Relaxed structures from a DFT study of a Si dangling bond (backed by three Si) near the interface of SiO2 on Si(001)

They can include metastable forms and reference structures, such as a clean host or a free molecule. Learned potentials proposed many of the starting structures, and made any amorphous part.

A reaction's end (H7O86Si166, charge +1), relaxed in r2SCAN:
259
Lattice="12.1738 0 0 0 12.1738 0 -0.3008 0.1299 29.8115" pbc="T T T"
O 5.994 6.077 0.109
Si 9.37 11.246 0.106
O 3.8 1.401 0.195
Si 2.466 8.954 0.412
O 10.431 10.088 0.475
Si 2.277 0.902 0.594
Si 11.732 7.683 0.629
Si 7.125 10.565 0.627
Si 5.292 1.916 0.694
Si 4.525 5.569 0.689
Si 7.485 6.628 0.683
Si 11.891 3.896 0.785
Si 9.535 3.273 0.902
O 9.894 0.309 0.996
Si 2.337 10.967 1.713
Si 3.532 7.355 1.84
Si 6.119 0.076 1.921
Si 7.218 8.596 1.94
Si 10.915 9.434 1.925
Si 1.133 2.429 1.973
Si 8.423 4.972 2.044
Si 12.115 5.882 1.989
Si 4.839 3.726 2.081
Si 9.669 1.382 2.218
Si 0.517 10.414 3.178
Si 4.191 11.56 3.163
Si 2.936 3.146 3.333
Si 1.779 6.644 3.271
Si 5.344 8.016 3.254
Si 9.053 9.096 3.337
Si 7.81 0.686 3.434
Si 6.657 4.283 3.423
Si 10.259 5.551 3.394
Si 11.58 1.782 3.459
Si 3.556 1.219 4.575
Si 1.132 8.55 4.556
Si 4.765 9.805 4.646
Si 10.885 3.68 4.705
Si 2.374 4.922 4.736
Si 6.002 6.18 4.651
Si 8.451 10.963 4.676
Si -0.04 12.111 4.733
Si 7.217 2.478 4.795
Si 9.664 7.345 4.765
Si 1.788 0.611 6.029
Si 5.343 1.837 6.031
Si 11.53 7.971 6.03
Si 2.939 9.158 5.984
Si 6.607 10.371 6.024
Si 9.072 3.073 6.089
Si 0.529 4.307 6.058
Si 4.213 5.532 6.051
Si 7.812 6.736 6.066
Si 10.267 11.56 6.055
Si 9.677 1.23 7.409
Si 1.15 2.456 7.379
Si 4.785 3.678 7.391
Si 8.436 4.905 7.421
Si -0.066 6.136 7.402
Si 3.575 7.356 7.389
Si 7.214 8.56 7.418
Si 10.885 9.758 7.426
Si 2.364 10.967 7.391
Si 5.994 12.197 7.389
Si 7.829 0.641 8.744
Si 2.964 3.081 8.749
Si 11.501 1.859 8.753
Si 6.607 4.275 8.767
Si 10.276 5.524 8.758
Si 1.76 6.728 8.758
Si 5.396 7.942 8.776
Si 9.049 9.146 8.781
Si 0.536 10.396 8.766
Si 4.179 11.575 8.757
Si -0.07 0.055 10.126
Si 3.567 1.248 10.1
Si 7.238 2.462 10.122
Si 10.902 3.695 10.115
Si 2.378 4.901 10.121
Si 5.992 6.096 10.141
Si 9.642 7.307 10.144
Si 1.128 8.55 10.102
Si 4.791 9.768 10.126
Si 8.439 10.999 10.109
Si 1.751 0.663 11.489
Si 5.397 1.849 11.454
Si 9.067 3.107 11.475
Si 0.572 4.28 11.481
Si 4.175 5.498 11.529
Si 7.819 6.682 11.517
Si 11.483 7.928 11.466
Si 2.953 9.139 11.452
Si 6.615 10.399 11.472
Si 10.262 11.628 11.464
Si 9.682 1.3 12.829
Si -0.03 6.105 12.82
Si 7.191 8.551 12.798
Si 10.833 9.768 12.776
Si 2.336 10.964 12.777
Si 5.999 12.228 12.838
Si 1.19 2.486 12.899
Si 4.813 3.641 12.858
Si 8.45 4.868 12.928
Si 3.536 7.35 12.865
Si 8.993 9.2 14.131
Si 0.501 10.327 14.095
Si 4.143 11.556 14.14
Si 7.832 0.753 14.171
Si 11.499 1.905 14.217
Si 10.36 5.516 14.197
Si 5.378 7.981 14.178
Si 3.055 3.015 14.292
Si 6.584 4.228 14.29
Si 1.739 6.7 14.262
Si 9.724 7.406 15.45
Si 8.372 11.07 15.445
Si -0.1 12.156 15.423
Si 5.984 6.166 15.503
Si 3.591 1.107 15.635
Si 10.928 3.713 15.644
Si 2.509 4.891 15.61
Si 1.051 8.552 15.568
Si 4.777 9.787 15.561
Si 7.157 2.397 15.762
Si 7.95 6.593 16.669
Si 10.281 11.446 16.732
Si 1.772 0.113 16.812
Si 2.829 9.366 16.826
Si 6.444 10.932 16.787
Si 8.899 3.557 16.902
Si 0.685 4.325 16.933
Si 11.253 8.472 16.901
Si 5.541 1.052 17.005
Si 4.308 5.577 17.024
O 8.304 5.068 17.156
O 10.734 9.966 17.273
O 2.324 10.834 17.336
O 0.4 5.791 17.589
H 4.796 4.361 17.744
H 10.038 0.164 17.897
O 7.851 7.627 17.93
O 1.251 0.778 18.206
O 1.036 3.369 18.216
O 3.062 8.438 18.173
O 6.892 10.168 18.186
O 9.256 3.105 18.441
O 11.354 7.853 18.411
Si 4.14 7.313 18.65
Si 11.726 6.351 18.841
Si 7.027 8.683 18.822
O 10.391 5.473 19.011
O 5.534 8.085 18.97
Si 1.58 2.102 19.054
Si 4.605 1.351 19.202
O 3.192 2.19 19.247
Si 9.684 4.153 19.608
O 4.335 12.027 19.815
O 3.711 6.73 20.13
O 5.61 2.148 20.199
O 0.458 6.333 20.163
O 7.818 8.822 20.223
O 8.406 4.642 20.442
O 0.791 1.981 20.467
O 10.764 3.424 20.532
H 2.136 11.003 20.584
O 6.07 5.724 20.794
Si 3.468 11.38 21.046
O 7.998 1.48 21.058
H 2.404 8.005 21.11
O 10.591 0.875 21.154
Si 11.543 2.198 21.199
O 8.707 11.152 21.154
Si 4.7 6.359 21.374
Si 6.552 2.038 21.505
Si 7.27 4.928 21.524
Si 8.113 9.701 21.545
Si 9.102 0.456 21.647
Si 0.552 6.934 21.651
O 4.213 10.08 21.665
O 1.732 8.024 21.8
O 11.322 7.63 22.033
O 6.726 3.522 22.126
O 3.353 0.32 22.226
O 5.063 7.682 22.22
O 3.98 5.237 22.29
O 6.721 9.813 22.354
O 9.196 9.024 22.517
O 5.87 1.078 22.636
O 0.776 5.662 22.634
Si 5.23 9.246 22.588
O 11.791 2.638 22.742
O 7.779 5.836 22.77
O 3.889 2.68 23.149
Si 4.343 1.137 23.195
O 9.977 4.557 23.21
Si 10.394 8.218 23.2
O 9.001 0.582 23.265
Si 3.877 4.23 23.543
Si 11.014 3.507 23.863
Si 8.961 5.64 23.856
O 9.753 7.024 24.1
Si 1.089 5.302 24.162
O 11.297 9.127 24.205
O 4.947 9.412 24.189
O 2.471 4.498 24.29
O 11.27 0.217 24.445
Si 9.829 0.945 24.589
O 5.065 4.523 24.62
O 4.243 0.493 24.697
O 10.128 2.521 24.787
O -0.074 4.326 24.751
O 1.177 6.666 25.019
O 1.683 12.027 24.962
O 4.73 7.051 25.204
O 8.399 5.102 25.266
Si 5.398 8.509 25.457
O 7.024 8.471 25.607
Si 0.189 12.115 25.577
Si 3.077 0.138 25.747
Si 4.965 5.588 25.826
Si 11.157 9.347 25.808
O 9.053 0.443 25.891
O 9.567 9.399 26.065
O -0.249 10.713 26.278
Si 1.128 7.414 26.439
O 2.244 8.579 26.488
O 0.257 1.256 26.594
O 11.852 8.109 26.618
Si 8.054 9.245 26.603
O 2.87 1.466 26.716
O 3.707 5.088 26.739
Si 7.758 5.055 26.738
O 6.282 5.721 26.732
O 7.45 10.736 26.8
O 3.275 11.074 26.762
O 4.796 9.032 26.872
O 7.458 3.533 27.174
Si 8.269 12.08 27.176
Si 3.306 9.531 27.259
Si 1.501 1.793 27.479
O 1.443 6.242 27.57
O 1.587 3.574 27.742
O 7.259 1.016 27.758
Si 2.565 5.113 27.828
O 8.73 5.855 27.765
O 8.169 8.454 28.006
H 0.783 3.805 28.312
O 9.323 11.714 28.348
Si 7.275 2.5 28.396
Si 8.745 7.144 28.787
O 3.006 9.405 28.842
O 1.243 1.177 28.926
H -0.229 4.295 29.142
O 5.877 2.606 29.225
H 6.041 10.473 29.193
O 8.549 2.788 29.345
O 3.189 5.175 29.289
O 10.281 7.416 29.306
O 0.677 8.452 29.808

A reaction's end (H7O86Si166, charge +1), relaxed in r2SCAN:
259
Lattice="12.1738 0 0 0 12.1738 0 -0.3008 0.1299 29.8115" pbc="T T T"
O 5.997 6.061 0.111
Si 9.377 11.239 0.099
O 3.817 1.382 0.195
Si 2.495 8.898 0.398
O 10.443 10.073 0.44
Si 2.264 0.93 0.529
Si 11.732 7.621 0.641
Si 7.134 10.552 0.624
Si 5.301 1.904 0.691
Si 11.918 3.891 0.746
Si 4.531 5.548 0.692
Si 7.488 6.611 0.685
Si 9.566 3.268 0.884
O 9.905 0.282 1.01
Si 2.31 10.961 1.645
Si 6.126 0.063 1.915
Si 3.549 7.331 1.857
Si 7.227 8.582 1.935
Si 10.946 9.428 1.887
Si 1.129 2.421 1.964
Si 8.431 4.949 2.038
Si 12.102 5.838 2.019
Si 4.84 3.707 2.083
Si 9.673 1.379 2.209
Si 4.179 11.539 3.126
Si 0.528 10.405 3.157
Si 2.932 3.128 3.326
Si 1.775 6.631 3.273
Si 5.36 8.003 3.261
Si 9.078 9.075 3.315
Si 7.817 0.674 3.428
Si 6.662 4.268 3.418
Si 10.248 5.53 3.413
Si 11.585 1.771 3.453
Si 1.135 8.541 4.549
Si 3.554 1.198 4.558
Si 4.761 9.799 4.631
Si 10.885 3.658 4.712
Si 2.377 4.905 4.734
Si 6.009 6.162 4.653
Si 8.464 10.945 4.658
Si -0.039 12.097 4.721
Si 7.219 2.462 4.792
Si 9.665 7.335 4.767
Si 1.789 0.595 6.018
Si 5.342 1.817 6.019
Si 4.214 5.518 6.048
Si 11.533 7.961 6.028
Si 2.941 9.147 5.978
Si 6.613 10.359 6.006
Si 10.272 11.543 6.049
Si 9.072 3.056 6.092
Si 0.531 4.294 6.057
Si 7.814 6.727 6.069
Si 9.679 1.213 7.407
Si 1.153 2.44 7.374
Si 4.785 3.66 7.385
Si 8.439 4.892 7.421
Si -0.064 6.125 7.4
Si 3.575 7.344 7.385
Si 7.212 8.552 7.414
Si 10.887 9.746 7.425
Si 2.366 10.955 7.387
Si 5.999 12.182 7.38
Si 7.831 0.626 8.742
Si 2.966 3.066 8.746
Si 11.503 1.845 8.751
Si 6.607 4.261 8.763
Si 10.278 5.512 8.758
Si 1.762 6.717 8.756
Si 5.396 7.931 8.774
Si 9.049 9.136 8.779
Si 0.538 10.384 8.765
Si 4.183 11.561 8.751
Si 3.57 1.234 10.098
Si 7.24 2.448 10.121
Si 10.905 3.682 10.114
Si 2.379 4.888 10.118
Si 5.992 6.083 10.138
Si 9.643 7.296 10.143
Si 1.129 8.54 10.101
Si 4.791 9.756 10.125
Si 8.44 10.987 10.111
Si -0.068 12.217 10.126
Si 1.753 0.651 11.49
Si 5.398 1.835 11.454
Si 9.069 3.093 11.475
Si 0.574 4.268 11.48
Si 4.175 5.486 11.527
Si 7.819 6.67 11.515
Si 11.484 7.919 11.467
Si 2.953 9.13 11.453
Si 6.615 10.386 11.473
Si 10.264 11.618 11.466
Si 9.685 1.289 12.834
Si -0.029 6.093 12.818
Si 7.193 8.538 12.8
Si 10.836 9.759 12.781
Si 2.337 10.953 12.781
Si 6 12.214 12.838
Si 1.192 2.474 12.901
Si 4.811 3.628 12.856
Si 8.45 4.856 12.927
Si 3.535 7.339 12.863
Si 8.995 9.188 14.134
Si 0.503 10.32 14.104
Si 4.144 11.546 14.145
Si 7.833 0.737 14.172
Si 11.502 1.896 14.225
Si 10.36 5.505 14.196
Si 5.376 7.971 14.177
Si 3.054 3.004 14.297
Si 6.581 4.215 14.287
Si 1.74 6.69 14.261
Si -0.097 12.148 15.437
Si 5.977 6.153 15.499
Si 9.728 7.393 15.452
Si 8.372 11.057 15.452
Si 3.593 1.095 15.643
Si 10.929 3.709 15.649
Si 2.509 4.885 15.613
Si 1.054 8.54 15.572
Si 4.777 9.775 15.563
Si 7.155 2.383 15.757
Si 7.945 6.578 16.657
Si 10.282 11.431 16.739
Si 1.778 0.1 16.829
Si 2.832 9.35 16.832
Si 6.442 10.919 16.794
Si 8.894 3.544 16.895
Si 0.688 4.321 16.941
Si 11.257 8.457 16.908
Si 5.543 1.044 17.013
Si 4.308 5.565 17.032
O 8.295 5.054 17.146
O 10.736 9.951 17.277
O 2.327 10.817 17.342
O 0.423 5.775 17.631
H 4.797 4.343 17.739
H 10.035 0.145 17.907
O 7.839 7.611 17.916
O 1.275 0.757 18.234
O 1.042 3.343 18.204
O 3.067 8.423 18.18
O 6.881 10.149 18.194
O 9.237 3.096 18.438
O 11.367 7.843 18.422
Si 4.137 7.295 18.668
Si 7.025 8.661 18.822
Si 11.72 6.339 18.861
O 10.376 5.469 18.994
O 5.534 8.062 18.994
Si 1.591 2.095 19.064
Si 4.615 1.358 19.214
O 3.202 2.199 19.262
Si 9.665 4.153 19.598
O 4.335 12.033 19.821
O 5.626 2.146 20.213
O 0.411 6.314 20.215
O 3.692 6.72 20.15
O 7.844 8.791 20.21
O 8.389 4.65 20.432
O 0.794 1.999 20.475
O 10.75 3.426 20.516
H 2.11 11.061 20.587
O 6.035 5.698 20.8
Si 3.452 11.401 21.048
O 10.603 0.874 21.144
O 8.018 1.488 21.077
H 2.375 8.01 21.12
O 8.721 11.15 21.073
Si 11.536 2.209 21.191
Si 4.685 6.362 21.397
Si 6.568 2.038 21.521
Si 7.257 4.932 21.522
Si 8.111 9.717 21.506
Si 9.116 0.435 21.624
O 4.162 10.074 21.65
Si 0.512 6.957 21.685
O 1.706 8.034 21.812
O 11.288 7.679 22.043
O 6.743 3.524 22.145
O 3.37 0.331 22.237
O 5.074 7.704 22.201
O 6.697 9.868 22.265
O 3.973 5.271 22.359
O 9.162 9.075 22.539
Si 5.226 9.274 22.55
O 5.893 1.07 22.648
O 11.758 2.668 22.732
O 0.722 5.728 22.722
O 7.758 5.874 22.747
O 3.934 2.685 23.147
O 9.019 0.478 23.245
Si 4.367 1.134 23.212
O 9.942 4.599 23.211
Si 10.361 8.262 23.212
Si 3.852 4.22 23.577
Si 10.946 3.509 23.849
Si 8.922 5.682 23.852
O 9.722 7.063 24.109
Si 1.042 5.239 24.208
O 11.28 9.171 24.211
O 4.993 9.466 24.157
O 2.407 4.412 24.271
O 11.301 0.278 24.443
Si 9.82 0.92 24.564
O 4.265 0.491 24.708
O 10.018 2.516 24.719
O 4.976 4.516 24.718
O -0.147 4.297 24.772
O 1.707 12.037 24.982
O 4.815 7.089 25.097
O 8.322 5.151 25.25
O 1.195 6.527 25.184
Si 5.448 8.545 25.408
O 7.069 8.502 25.589
Si 0.218 12.213 25.591
Si 3.096 0.163 25.774
Si 4.919 5.67 25.841
Si 11.154 9.449 25.805
O 9.061 0.41 25.873
O 9.576 9.464 26.089
O -0.251 10.802 26.285
Si 1.123 7.505 26.419
O 2.28 8.601 26.434
O 0.301 1.378 26.549
O 11.868 8.2 26.61
Si 8.064 9.273 26.619
O 2.902 1.472 26.727
Si 7.707 5.084 26.734
O 3.58 5.42 26.735
O 6.223 5.743 26.774
O 4.828 9.02 26.836
O 7.434 10.75 26.828
O 3.313 11.078 26.774
O 7.43 3.56 27.169
Si 3.353 9.537 27.238
Si 8.271 12.093 27.173
Si 1.537 1.98 27.443
O 1.721 3.634 27.581
O 7.267 1.042 27.733
O 8.706 5.873 27.742
O 1.393 6.397 27.765
Si 2.532 5.005 27.851
O 8.188 8.466 28.012
O 9.323 11.733 28.346
Si 7.279 2.518 28.388
H 1.187 6.866 28.628
Si 8.741 7.14 28.784
O 3.02 9.325 28.809
O 1.261 1.292 28.877
O 5.886 2.608 29.229
H -0.14 4.297 29.156
H 6.047 10.457 29.192
O 8.56 2.797 29.327
O 3.173 5.177 29.299
O 10.29 7.38 29.297
O 0.753 8.217 29.728

A reaction's end (H7O86Si166, charge +1), relaxed in r2SCAN:
259
Lattice="12.1738 0 0 0 12.1738 0 -0.3008 0.1299 29.8115" pbc="T T T"
O 3.743 1.423 0.149
O 5.976 6.075 0.101
Si 9.369 11.264 0.112
Si 2.472 8.93 0.4
O 10.441 10.112 0.473
Si 4.494 5.562 0.649
Si 11.73 7.678 0.629
Si 7.121 10.571 0.618
Si 2.29 0.907 0.708
Si 5.257 1.928 0.663
Si 11.886 3.92 0.72
Si 7.465 6.626 0.669
Si 9.535 3.292 0.895
O 9.912 0.328 0.994
Si 2.331 10.935 1.728
Si 3.522 7.34 1.837
Si 6.095 0.086 1.895
Si 7.206 8.596 1.928
Si 10.908 9.432 1.92
Si 1.089 2.47 1.979
Si 8.408 4.978 2.039
Si 12.099 5.872 1.985
Si 4.819 3.733 2.062
Si 9.656 1.402 2.215
Si 5.332 8.016 3.244
Si 0.498 10.409 3.188
Si 4.186 11.567 3.166
Si 2.926 3.147 3.327
Si 1.762 6.641 3.265
Si 9.039 9.098 3.328
Si 7.79 0.693 3.415
Si 6.639 4.281 3.409
Si 10.245 5.558 3.391
Si 11.559 1.786 3.47
Si 3.541 1.224 4.576
Si 5.988 6.179 4.642
Si 1.12 8.543 4.558
Si 4.753 9.8 4.642
Si 10.869 3.689 4.707
Si 2.36 4.923 4.733
Si 8.433 10.968 4.66
Si 12.119 12.113 4.736
Si 7.202 2.481 4.786
Si 9.649 7.349 4.762
Si 1.774 0.612 6.03
Si 5.332 1.839 6.028
Si 4.2 5.533 6.045
Si 11.514 7.972 6.03
Si 2.926 9.158 5.982
Si 6.595 10.374 6.017
Si 10.247 11.562 6.049
Si 9.056 3.074 6.085
Si 0.516 4.309 6.057
Si 7.797 6.737 6.06
Si 9.662 1.232 7.405
Si 1.137 2.459 7.379
Si 4.772 3.68 7.389
Si 8.422 4.907 7.418
Si 12.095 6.138 7.402
Si 3.563 7.356 7.387
Si 7.201 8.561 7.413
Si 10.87 9.761 7.423
Si 2.352 10.967 7.39
Si 5.981 12.198 7.386
Si 7.817 0.642 8.742
Si 2.953 3.082 8.748
Si 11.487 1.86 8.751
Si 6.595 4.276 8.766
Si 10.263 5.524 8.756
Si 1.748 6.73 8.756
Si 5.385 7.942 8.774
Si 9.036 9.147 8.778
Si 0.522 10.398 8.764
Si 4.168 11.576 8.755
Si -0.081 0.056 10.125
Si 3.557 1.249 10.1
Si 7.227 2.462 10.122
Si 10.891 3.696 10.114
Si 2.367 4.902 10.12
Si 5.981 6.097 10.14
Si 9.631 7.308 10.143
Si 1.117 8.553 10.1
Si 4.78 9.768 10.125
Si 8.428 10.999 10.108
Si 1.741 0.663 11.49
Si 5.387 1.848 11.454
Si 9.057 3.106 11.475
Si 0.562 4.28 11.48
Si 4.165 5.499 11.528
Si 7.81 6.682 11.517
Si 11.473 7.929 11.466
Si 2.942 9.141 11.451
Si 6.605 10.398 11.471
Si 10.252 11.628 11.464
Si 9.676 1.3 12.83
Si -0.038 6.105 12.819
Si 7.183 8.551 12.798
Si 10.827 9.769 12.778
Si 2.328 10.964 12.778
Si 5.991 12.226 12.837
Si 1.182 2.486 12.9
Si 4.804 3.641 12.857
Si 8.442 4.868 12.928
Si 3.527 7.351 12.864
Si 8.986 9.199 14.131
Si 0.495 10.327 14.1
Si 4.136 11.554 14.142
Si 7.825 0.75 14.169
Si 11.492 1.904 14.221
Si 10.352 5.514 14.197
Si 5.369 7.981 14.177
Si 3.048 3.014 14.294
Si 6.575 4.228 14.289
Si 1.732 6.7 14.261
Si 9.719 7.405 15.449
Si 8.367 11.069 15.447
Si -0.103 12.156 15.43
Si 5.975 6.166 15.502
Si 3.588 1.104 15.637
Si 10.923 3.714 15.647
Si 2.506 4.893 15.609
Si 1.047 8.55 15.571
Si 4.771 9.784 15.564
Si 7.151 2.396 15.758
Si 7.942 6.592 16.665
Si 10.276 11.444 16.735
Si 1.773 0.108 16.819
Si 2.827 9.357 16.835
Si 6.44 10.929 16.79
Si 8.891 3.555 16.9
Si 0.685 4.327 16.935
Si 11.248 8.469 16.902
Si 5.54 1.052 17.004
Si 4.304 5.574 17.029
O 8.294 5.066 17.149
O 10.728 9.963 17.273
O 2.321 10.827 17.339
O 0.406 5.79 17.599
H 4.794 4.351 17.734
H 10.029 0.159 17.901
O 7.843 7.624 17.926
O 1.264 0.774 18.216
O 1.044 3.364 18.209
O 3.063 8.428 18.181
O 6.886 10.163 18.188
O 9.239 3.104 18.44
O 11.351 7.85 18.413
Si 4.14 7.304 18.666
Si 11.72 6.348 18.845
Si 7.025 8.679 18.826
O 10.384 5.469 18.997
O 5.532 8.081 18.982
Si 1.591 2.104 19.056
Si 4.617 1.358 19.204
O 3.203 2.197 19.25
Si 9.678 4.152 19.604
O 4.345 12.032 19.812
O 3.713 6.718 20.147
O 5.63 2.151 20.197
O 0.437 6.326 20.176
O 7.831 8.816 20.219
O 8.409 4.648 20.447
O 0.8 1.989 20.467
O 10.763 3.421 20.517
H 2.146 11.012 20.585
O 6.073 5.73 20.804
Si 3.477 11.393 21.047
O 10.604 0.87 21.144
O 8.02 1.494 21.073
H 2.412 7.971 21.112
O 8.709 11.157 21.126
Si 11.545 2.2 21.191
Si 4.705 6.36 21.397
Si 6.568 2.045 21.507
Si 7.275 4.936 21.532
Si 8.127 9.704 21.536
Si 9.117 0.449 21.641
Si 0.554 6.922 21.666
O 4.224 10.101 21.677
O 1.735 8.014 21.796
O 6.734 3.529 22.133
O 11.334 7.625 22.068
O 3.362 0.346 22.214
O 5.063 7.699 22.218
O 4.008 5.239 22.331
O 6.737 9.816 22.344
O 9.221 9.048 22.511
O 5.886 1.079 22.631
O 0.789 5.644 22.637
Si 5.243 9.261 22.591
O 11.779 2.644 22.733
O 7.784 5.851 22.772
Si 4.362 1.133 23.198
O 3.91 2.677 23.194
O 9.987 4.592 23.21
Si 10.404 8.237 23.219
O 9.03 0.539 23.262
Si 3.891 4.229 23.586
Si 11.006 3.517 23.853
Si 8.963 5.664 23.863
O 9.74 7.055 24.118
Si 1.089 5.29 24.173
O 11.304 9.155 24.221
O 4.977 9.437 24.194
O 2.473 4.492 24.311
O 11.305 0.258 24.459
Si 9.843 0.947 24.582
O 4.279 0.439 24.679
O 5.06 4.511 24.683
O 10.1 2.531 24.759
O -0.072 4.305 24.75
O 1.715 12.028 24.947
O 1.142 6.659 25.018
O 4.806 7.055 25.138
O 8.398 5.115 25.267
Si 5.443 8.51 25.442
O 7.07 8.498 25.59
Si 0.233 12.141 25.575
Si 3.12 12.248 25.735
Si 11.188 9.372 25.827
O 9.079 0.446 25.894
Si 4.962 5.621 25.855
O 9.601 9.44 26.1
O -0.22 10.751 26.295
Si 1.123 7.367 26.464
O 2.277 8.501 26.502
O 0.335 1.287 26.603
O 11.877 8.138 26.636
Si 8.081 9.261 26.609
O 2.954 1.37 26.738
Si 7.756 5.07 26.739
O 3.292 10.992 26.723
O 3.692 5.242 26.771
O 6.29 5.75 26.754
O 7.468 10.748 26.818
O 4.834 8.981 26.877
O 7.453 3.545 27.17
Si 8.284 12.096 27.177
Si 3.335 9.461 27.252
Si 1.611 1.967 27.362
O 1.781 3.537 27.644
O 1.381 6.193 27.578
O 7.263 1.027 27.748
Si 2.5 5.031 27.817
O 8.74 5.857 27.766
O 8.175 8.459 28.007
Si 7.259 2.511 28.386
O 9.342 11.752 28.357
H 0.35 0.751 28.799
Si 8.741 7.144 28.785
O 3.023 9.386 28.842
O 1.228 1.158 28.881
H -0.165 4.268 29.125
O 5.842 2.6 29.193
H 6.059 10.481 29.172
O 3.156 5.166 29.285
O 10.273 7.423 29.313
O 8.514 2.791 29.359
O 0.672 8.458 29.806
